Relaxed structures from a DFT study of these cases:
- the reaction Ga* + F* + CH4(g) → Ga(CH3)* + HF(g) at a top Ga atom (originally bonded to 3 N and 3 F) on GaN(0001), with three F for every four top Ga atoms
- the reaction Ga* + F* + Al(CH3)3(g) → Ga(CH3)* + AlF(CH3)2(g) at a top Ga atom (originally bonded to 3 N and 3 F) on GaN(0001), with three F for every four top Ga atoms
- a top Ga atom (originally bonded to 3 N and 3 F) carrying 1 CH3 (the surface has 1 F fewer) on GaN(0001), with three F for every four top Ga atoms

They can include metastable forms and reference structures, such as a clean host or a free molecule. Learned potentials proposed many of the starting structures, and made any amorphous part.

A slab (CF11Ga64H15N64), relaxed in r2SCAN+rVV10 with the first 76 atoms held:
155
Lattice="12.7081 0 0 -6.3541 11.0056 0 0 0 30" pbc="T T F"
H 1.577 0.924 6
H 4.777 0.924 6
H 7.931 0.924 6
H 11.131 0.924 6
H 0 3.655 6
H 6.354 3.655 6
H -1.6 6.427 6
H 1.6 6.427 6
H 4.754 6.427 6
H 7.954 6.427 6
H -3.177 9.158 6
H 3.177 9.158 6
N 1.592 0.915 7.02
N 4.763 0.915 7.02
N 7.946 0.915 7.02
N 11.117 0.915 7.02
N 0 3.672 7.02
N 3.177 3.668 6.953
N 6.354 3.672 7.02
N 9.531 3.668 6.953
N -1.585 6.418 7.02
N 1.586 6.418 7.02
N 4.769 6.418 7.02
N 7.94 6.418 7.02
N -3.177 9.175 7.02
N 0 9.171 6.953
N 3.177 9.175 7.02
N 6.354 9.171 6.953
Ga 0 1.834 7.64
Ga 6.354 1.834 7.64
Ga 3.177 1.913 7.603
Ga 9.531 1.913 7.603
Ga -1.657 4.546 7.603
Ga 1.657 4.546 7.603
Ga 4.697 4.546 7.603
Ga 8.011 4.546 7.603
Ga -3.177 7.337 7.64
Ga 3.177 7.337 7.64
Ga 0 7.416 7.603
Ga 6.354 7.416 7.603
Ga -4.834 10.049 7.603
Ga -1.52 10.049 7.603
Ga 1.52 10.049 7.603
Ga 4.834 10.049 7.603
N 0 1.834 9.559
N 3.177 1.834 9.559
N 6.354 1.834 9.559
N 9.531 1.834 9.559
N -1.589 4.586 9.559
N 1.589 4.586 9.559
N 4.766 4.586 9.559
N 7.943 4.586 9.559
N -3.177 7.337 9.559
N 0 7.337 9.559
N 3.177 7.337 9.559
N 6.354 7.337 9.559
N -4.766 10.088 9.559
N -1.589 10.088 9.559
N 1.589 10.088 9.559
N 4.766 10.088 9.559
Ga 1.589 0.917 10.197
Ga 4.766 0.917 10.197
Ga 7.943 0.917 10.197
Ga 11.12 0.917 10.197
Ga 0 3.668 10.197
Ga 3.177 3.668 10.197
Ga 6.354 3.668 10.197
Ga 9.531 3.668 10.197
Ga -1.589 6.42 10.197
Ga 1.588 6.42 10.197
Ga 4.765 6.42 10.197
Ga 7.943 6.42 10.197
Ga -3.177 9.171 10.197
Ga 0 9.171 10.197
Ga 3.177 9.171 10.197
Ga 6.354 9.171 10.197
N 1.579 0.891 12.135
N 4.771 0.933 12.14
N 7.95 0.928 12.147
N 11.109 0.907 12.141
N 0.026 3.659 12.118
N 3.177 3.661 12.101
N 6.36 3.667 12.107
N 9.567 3.665 12.125
N 1.584 6.443 12.125
N 4.742 6.423 12.149
N -0.008 9.209 12.141
N 3.171 9.174 12.146
N -1.607 6.417 12.157
N 7.949 6.44 12.161
N -3.165 9.149 12.182
N 6.338 9.146 12.159
Ga -0.016 1.829 12.748
Ga 3.167 1.846 12.74
Ga 1.617 4.599 12.742
Ga 4.756 4.568 12.744
Ga 7.962 4.576 12.707
Ga -0.013 7.369 12.743
Ga 6.368 1.849 12.784
Ga 9.535 1.844 12.807
Ga -1.546 4.571 12.775
Ga 6.331 7.31 12.83
Ga 3.158 7.359 12.83
Ga -4.778 10.049 12.782
Ga -1.59 10.119 12.827
Ga 1.597 10.099 12.826
Ga 4.751 10.079 12.831
Ga -3.175 7.322 12.884
N 4.751 4.507 14.642
N 7.989 4.525 14.598
N 1.663 4.622 14.64
N -0.009 1.825 14.69
N 3.111 1.848 14.67
N 6.373 1.888 14.733
N -1.461 4.52 14.722
N -0.038 7.41 14.655
N -4.791 10.045 14.747
N 9.547 1.878 14.77
N 6.296 7.253 14.813
N 3.12 7.354 14.796
N 1.596 10.125 14.763
N 4.751 10.085 14.77
N -1.605 10.194 14.798
N -3.172 7.281 14.954
Ga 1.566 0.898 15.119
Ga 4.739 1.083 15.322
Ga 0.184 3.644 15.336
Ga 6.361 3.744 15.286
Ga 9.587 3.731 15.311
Ga 4.637 6.281 15.344
Ga 1.493 6.404 15.277
Ga 7.95 0.949 15.379
Ga 11.117 0.916 15.376
Ga -1.471 6.329 15.388
Ga 7.877 6.254 15.406
Ga 6.309 9.124 15.399
Ga -0.006 9.228 15.361
Ga 3.174 3.672 15.523
Ga -3.167 9.2 15.46
Ga 3.157 9.193 15.592
F 0.053 5.76 16.627
F 4.525 2.504 16.678
F 1.512 3.046 16.662
F 6.608 5.177 16.653
F 3.489 5.366 16.698
F 9.527 4.91 16.756
F 7.818 1.202 17.121
F 11.284 1.27 17.099
F -0.113 8.903 17.094
F 6.412 8.975 17.15
F -3.221 9.65 17.16
C 3.176 9.183 17.536
H 3.945 8.506 17.911
H 2.199 8.888 17.921
H 3.406 10.184 17.905

A slab (CF11Ga64H15N64), relaxed in r2SCAN+rVV10 with the first 76 atoms held:
155
Lattice="12.7081 0 0 -6.3541 11.0056 0 0 0 30" pbc="T T F"
H 1.577 0.924 6
H 4.777 0.924 6
H 7.931 0.924 6
H 11.131 0.924 6
H 0 3.655 6
H 6.354 3.655 6
H -1.6 6.427 6
H 1.6 6.427 6
H 4.754 6.427 6
H 7.954 6.427 6
H -3.177 9.158 6
H 3.177 9.158 6
N 1.592 0.915 7.02
N 4.763 0.915 7.02
N 7.946 0.915 7.02
N 11.117 0.915 7.02
N 0 3.672 7.02
N 3.177 3.668 6.953
N 6.354 3.672 7.02
N 9.531 3.668 6.953
N -1.585 6.418 7.02
N 1.586 6.418 7.02
N 4.769 6.418 7.02
N 7.94 6.418 7.02
N -3.177 9.175 7.02
N 0 9.171 6.953
N 3.177 9.175 7.02
N 6.354 9.171 6.953
Ga 0 1.834 7.64
Ga 6.354 1.834 7.64
Ga 3.177 1.913 7.603
Ga 9.531 1.913 7.603
Ga -1.657 4.546 7.603
Ga 1.657 4.546 7.603
Ga 4.697 4.546 7.603
Ga 8.011 4.546 7.603
Ga -3.177 7.337 7.64
Ga 3.177 7.337 7.64
Ga 0 7.416 7.603
Ga 6.354 7.416 7.603
Ga -4.834 10.049 7.603
Ga -1.52 10.049 7.603
Ga 1.52 10.049 7.603
Ga 4.834 10.049 7.603
N 0 1.834 9.559
N 3.177 1.834 9.559
N 6.354 1.834 9.559
N 9.531 1.834 9.559
N -1.589 4.586 9.559
N 1.589 4.586 9.559
N 4.766 4.586 9.559
N 7.943 4.586 9.559
N -3.177 7.337 9.559
N 0 7.337 9.559
N 3.177 7.337 9.559
N 6.354 7.337 9.559
N -4.766 10.088 9.559
N -1.589 10.088 9.559
N 1.589 10.088 9.559
N 4.766 10.088 9.559
Ga 1.589 0.917 10.197
Ga 4.766 0.917 10.197
Ga 7.943 0.917 10.197
Ga 11.12 0.917 10.197
Ga 0 3.668 10.197
Ga 3.177 3.668 10.197
Ga 6.354 3.668 10.197
Ga 9.531 3.668 10.197
Ga -1.589 6.42 10.197
Ga 1.588 6.42 10.197
Ga 4.765 6.42 10.197
Ga 7.943 6.42 10.197
Ga -3.177 9.171 10.197
Ga 0 9.171 10.197
Ga 3.177 9.171 10.197
Ga 6.354 9.171 10.197
N 1.584 0.932 12.14
N 4.776 0.891 12.134
N 7.953 0.907 12.142
N 11.112 0.928 12.146
N -0.005 3.666 12.107
N 3.178 3.661 12.101
N 6.329 3.659 12.118
N 9.495 3.665 12.125
N 1.611 6.423 12.149
N 4.769 6.442 12.125
N 3.183 9.174 12.147
N 6.362 9.208 12.142
N -1.595 6.44 12.16
N 7.961 6.418 12.157
N 0.015 9.146 12.16
N -3.189 9.15 12.182
Ga 3.187 1.845 12.74
Ga 6.37 1.829 12.747
Ga -1.606 4.576 12.706
Ga 1.598 4.568 12.743
Ga 4.738 4.599 12.742
Ga 6.366 7.368 12.744
Ga -0.013 1.849 12.782
Ga 9.527 1.844 12.807
Ga 7.901 4.571 12.775
Ga 0.022 7.31 12.832
Ga 3.195 7.358 12.83
Ga -4.764 10.119 12.827
Ga -1.576 10.051 12.783
Ga 1.603 10.078 12.833
Ga 4.756 10.099 12.826
Ga -3.178 7.323 12.883
N -1.63 4.523 14.596
N 1.605 4.507 14.64
N 4.692 4.621 14.64
N 3.241 1.848 14.67
N 6.364 1.826 14.689
N -0.019 1.887 14.731
N 7.819 4.52 14.724
N 6.39 7.409 14.656
N -1.564 10.048 14.749
N 9.515 1.879 14.769
N 0.054 7.251 14.816
N 3.232 7.353 14.797
N 1.603 10.085 14.772
N 4.758 10.125 14.763
N -4.75 10.193 14.798
N -3.183 7.283 14.949
Ga 4.789 0.903 15.123
Ga 1.614 1.083 15.32
Ga 6.172 3.645 15.336
Ga -0.004 3.741 15.286
Ga 9.479 3.733 15.308
Ga 1.714 6.28 15.346
Ga 4.859 6.403 15.279
Ga 7.946 0.917 15.376
Ga 11.112 0.949 15.378
Ga -1.53 6.25 15.411
Ga 7.825 6.332 15.384
Ga 0.042 9.124 15.4
Ga 6.359 9.228 15.361
Ga 3.179 3.673 15.52
Ga -3.187 9.199 15.458
Ga 3.197 9.193 15.593
F 6.301 5.755 16.626
F 1.824 2.503 16.676
F 4.841 3.036 16.659
F 9.556 4.941 16.741
F -0.245 5.172 16.653
F 2.866 5.361 16.698
F 11.241 1.214 17.119
F 7.779 1.282 17.098
F 6.462 8.903 17.094
F -0.065 8.977 17.152
F -3.138 9.636 17.161
C 3.188 9.183 17.536
H 2.349 8.598 17.916
H 4.128 8.783 17.917
H 3.079 10.205 17.906

A slab (CF11Ga64H15N64), relaxed in r2SCAN+rVV10 with the first 76 atoms held:
155
Lattice="12.7081 0 0 -6.3541 11.0056 0 0 0 30" pbc="T T F"
H 1.577 0.924 6
H 4.777 0.924 6
H 7.931 0.924 6
H 11.131 0.924 6
H 0 3.655 6
H 6.354 3.655 6
H -1.6 6.427 6
H 1.6 6.427 6
H 4.754 6.427 6
H 7.954 6.427 6
H -3.177 9.158 6
H 3.177 9.158 6
N 1.592 0.915 7.02
N 4.763 0.915 7.02
N 7.946 0.915 7.02
N 11.117 0.915 7.02
N 0 3.672 7.02
N 3.177 3.668 6.953
N 6.354 3.672 7.02
N 9.531 3.668 6.953
N -1.585 6.418 7.02
N 1.586 6.418 7.02
N 4.769 6.418 7.02
N 7.94 6.418 7.02
N -3.177 9.175 7.02
N 0 9.171 6.953
N 3.177 9.175 7.02
N 6.354 9.171 6.953
Ga 0 1.834 7.64
Ga 6.354 1.834 7.64
Ga 3.177 1.913 7.603
Ga 9.531 1.913 7.603
Ga -1.657 4.546 7.603
Ga 1.657 4.546 7.603
Ga 4.697 4.546 7.603
Ga 8.011 4.546 7.603
Ga -3.177 7.337 7.64
Ga 3.177 7.337 7.64
Ga 0 7.416 7.603
Ga 6.354 7.416 7.603
Ga -4.834 10.049 7.603
Ga -1.52 10.049 7.603
Ga 1.52 10.049 7.603
Ga 4.834 10.049 7.603
N 0 1.834 9.559
N 3.177 1.834 9.559
N 6.354 1.834 9.559
N 9.531 1.834 9.559
N -1.589 4.586 9.559
N 1.589 4.586 9.559
N 4.766 4.586 9.559
N 7.943 4.586 9.559
N -3.177 7.337 9.559
N 0 7.337 9.559
N 3.177 7.337 9.559
N 6.354 7.337 9.559
N -4.766 10.088 9.559
N -1.589 10.088 9.559
N 1.589 10.088 9.559
N 4.766 10.088 9.559
Ga 1.589 0.917 10.197
Ga 4.766 0.917 10.197
Ga 7.943 0.917 10.197
Ga 11.12 0.917 10.197
Ga 0 3.668 10.197
Ga 3.177 3.668 10.197
Ga 6.354 3.668 10.197
Ga 9.531 3.668 10.197
Ga -1.589 6.42 10.197
Ga 1.588 6.42 10.197
Ga 4.765 6.42 10.197
Ga 7.943 6.42 10.197
Ga -3.177 9.171 10.197
Ga 0 9.171 10.197
Ga 3.177 9.171 10.197
Ga 6.354 9.171 10.197
N 1.602 0.919 12.124
N 4.777 0.893 12.139
N 7.944 0.907 12.136
N 11.106 0.928 12.136
N -0.009 3.668 12.1
N 3.162 3.668 12.109
N 6.323 3.658 12.115
N 9.496 3.673 12.119
N 4.776 6.45 12.132
N -1.588 6.433 12.157
N 1.615 6.412 12.16
N 7.957 6.421 12.159
N -3.184 9.145 12.177
N 0.016 9.149 12.157
N 3.189 9.176 12.157
N 6.355 9.21 12.159
Ga 0.004 1.843 12.729
Ga 3.189 1.851 12.734
Ga -1.603 4.572 12.727
Ga 4.732 4.603 12.733
Ga 6.368 1.834 12.752
Ga 9.516 1.853 12.774
Ga 1.574 4.556 12.79
Ga 7.899 4.571 12.77
Ga 0.027 7.312 12.824
Ga 3.195 7.355 12.839
Ga 6.373 7.369 12.776
Ga -1.578 10.05 12.782
Ga -4.757 10.11 12.824
Ga 1.603 10.079 12.827
Ga 4.755 10.114 12.844
Ga -3.171 7.313 12.877
N 0.029 1.849 14.631
N -1.635 4.523 14.614
N 4.679 4.627 14.627
N 6.361 1.832 14.704
N 3.243 1.86 14.669
N 9.489 1.887 14.724
N 1.54 4.476 14.705
N 7.811 4.502 14.704
N 6.409 7.413 14.711
N 0.068 7.273 14.799
N 3.232 7.355 14.811
N -1.567 10.054 14.754
N 1.604 10.09 14.764
N -4.731 10.174 14.796
N 4.755 10.188 14.819
N -3.163 7.272 14.913
Ga 4.785 0.909 15.114
Ga 1.625 1.061 15.284
Ga 11.127 1.076 15.278
Ga 6.162 3.664 15.338
Ga 9.486 3.736 15.332
Ga 4.86 6.399 15.29
Ga 7.943 0.918 15.355
Ga -0.085 3.652 15.422
Ga -1.501 6.263 15.391
Ga 1.698 6.27 15.354
Ga 7.876 6.292 15.409
Ga 0.045 9.131 15.393
Ga -3.177 9.169 15.445
Ga 6.366 9.246 15.378
Ga 3.17 3.685 15.503
Ga 3.186 9.204 15.601
F 6.281 5.685 16.624
F 1.72 2.396 16.687
F -1.376 2.496 16.654
F 4.81 3.047 16.655
F 9.377 5.047 16.712
F -0.31 5.294 16.682
F 2.888 5.353 16.705
F 7.933 1.279 17.09
F -0.029 9.036 17.15
F 6.377 9.12 17.14
F -3.152 9.428 17.183
C 3.141 9.179 17.545
H 2.348 8.518 17.9
H 4.103 8.858 17.946
H 2.914 10.178 17.924

A slab (CF11Ga64H15N64), relaxed in r2SCAN+rVV10 with the first 76 atoms held:
155
Lattice="12.7081 0 0 -6.3541 11.0056 0 0 0 30" pbc="T T F"
H 1.577 0.924 6
H 4.777 0.924 6
H 7.931 0.924 6
H 11.131 0.924 6
H 0 3.655 6
H 6.354 3.655 6
H -1.6 6.427 6
H 1.6 6.427 6
H 4.754 6.427 6
H 7.954 6.427 6
H -3.177 9.158 6
H 3.177 9.158 6
N 1.592 0.915 7.02
N 4.763 0.915 7.02
N 7.946 0.915 7.02
N 11.117 0.915 7.02
N 0 3.672 7.02
N 3.177 3.668 6.953
N 6.354 3.672 7.02
N 9.531 3.668 6.953
N -1.585 6.418 7.02
N 1.586 6.418 7.02
N 4.769 6.418 7.02
N 7.94 6.418 7.02
N -3.177 9.175 7.02
N 0 9.171 6.953
N 3.177 9.175 7.02
N 6.354 9.171 6.953
Ga 0 1.834 7.64
Ga 6.354 1.834 7.64
Ga 3.177 1.913 7.603
Ga 9.531 1.913 7.603
Ga -1.657 4.546 7.603
Ga 1.657 4.546 7.603
Ga 4.697 4.546 7.603
Ga 8.011 4.546 7.603
Ga -3.177 7.337 7.64
Ga 3.177 7.337 7.64
Ga 0 7.416 7.603
Ga 6.354 7.416 7.603
Ga -4.834 10.049 7.603
Ga -1.52 10.049 7.603
Ga 1.52 10.049 7.603
Ga 4.834 10.049 7.603
N 0 1.834 9.559
N 3.177 1.834 9.559
N 6.354 1.834 9.559
N 9.531 1.834 9.559
N -1.589 4.586 9.559
N 1.589 4.586 9.559
N 4.766 4.586 9.559
N 7.943 4.586 9.559
N -3.177 7.337 9.559
N 0 7.337 9.559
N 3.177 7.337 9.559
N 6.354 7.337 9.559
N -4.766 10.088 9.559
N -1.589 10.088 9.559
N 1.589 10.088 9.559
N 4.766 10.088 9.559
Ga 1.589 0.917 10.197
Ga 4.766 0.917 10.197
Ga 7.943 0.917 10.197
Ga 11.12 0.917 10.197
Ga 0 3.668 10.197
Ga 3.177 3.668 10.197
Ga 6.354 3.668 10.197
Ga 9.531 3.668 10.197
Ga -1.589 6.42 10.197
Ga 1.588 6.42 10.197
Ga 4.765 6.42 10.197
Ga 7.943 6.42 10.197
Ga -3.177 9.171 10.197
Ga 0 9.171 10.197
Ga 3.177 9.171 10.197
Ga 6.354 9.171 10.197
N 1.593 0.9 12.117
N 4.787 0.898 12.141
N 7.935 0.923 12.142
N 11.112 0.926 12.133
N 0.018 3.672 12.112
N 3.164 3.664 12.121
N 6.33 3.663 12.108
N 9.521 3.669 12.107
N 4.769 6.45 12.131
N 3.181 9.204 12.135
N -1.591 6.433 12.153
N 1.6 6.401 12.159
N 7.942 6.432 12.164
N -3.183 9.145 12.176
N 0.013 9.154 12.158
N 6.348 9.177 12.18
Ga 0.008 1.841 12.728
Ga 3.181 1.828 12.715
Ga -1.585 4.573 12.723
Ga 4.746 4.603 12.728
Ga 7.921 4.572 12.735
Ga 6.366 1.855 12.78
Ga 9.521 1.85 12.769
Ga 1.591 4.557 12.829
Ga 0.016 7.318 12.821
Ga 6.352 7.342 12.845
Ga 3.178 7.379 12.774
Ga -4.765 10.091 12.828
Ga -1.582 10.056 12.788
Ga 1.595 10.095 12.824
Ga 4.758 10.111 12.842
Ga -3.176 7.311 12.877
N 3.21 1.807 14.636
N 0.036 1.853 14.623
N -1.591 4.522 14.608
N 7.878 4.488 14.629
N 4.702 4.622 14.619
N 9.502 1.88 14.72
N 3.174 7.435 14.687
N 6.349 1.883 14.754
N 1.6 4.496 14.817
N 0.05 7.285 14.798
N 6.341 7.328 14.847
N -4.752 10.128 14.796
N -1.577 10.067 14.762
N 1.582 10.123 14.76
N 4.759 10.184 14.812
N -3.169 7.263 14.899
Ga 4.781 0.925 15.133
Ga 1.6 1.005 15.299
Ga 11.139 1.072 15.268
Ga 9.521 3.732 15.292
Ga 1.706 6.348 15.322
Ga 4.669 6.392 15.321
Ga 7.938 0.945 15.366
Ga 3.238 3.601 15.409
Ga 6.225 3.749 15.384
Ga 7.9 6.229 15.433
Ga -1.509 6.26 15.401
Ga 0.034 9.149 15.392
Ga -3.182 9.152 15.442
Ga 6.345 9.21 15.416
Ga -0.072 3.642 15.459
Ga 3.169 9.229 15.565
F -1.364 2.527 16.646
F 1.653 2.196 16.745
F 4.605 3.012 16.654
F 9.393 5.085 16.669
F -0.335 5.312 16.702
F 6.508 5.253 16.67
F 3.241 5.8 16.659
F 7.97 1.286 17.104
F -0.031 9.047 17.149
F 6.357 9.247 17.18
F -3.16 9.342 17.187
C 3.145 9.128 17.508
H 2.31 8.517 17.853
H 4.084 8.726 17.889
H 3.002 10.128 17.923
